Relaxed crystal structures

NaAlTe2 (I4/mcm), relaxed in HSE06:
{"group": "I4/mcm", "cell": {"a": 8.26, "c": 6.838}, "sites": [["Na", "4a", 0, 0, 0.25], ["Al", "4b", 0, 0.5, 0.25], ["Te", "8h", 0.172, 0.672, 0]]}
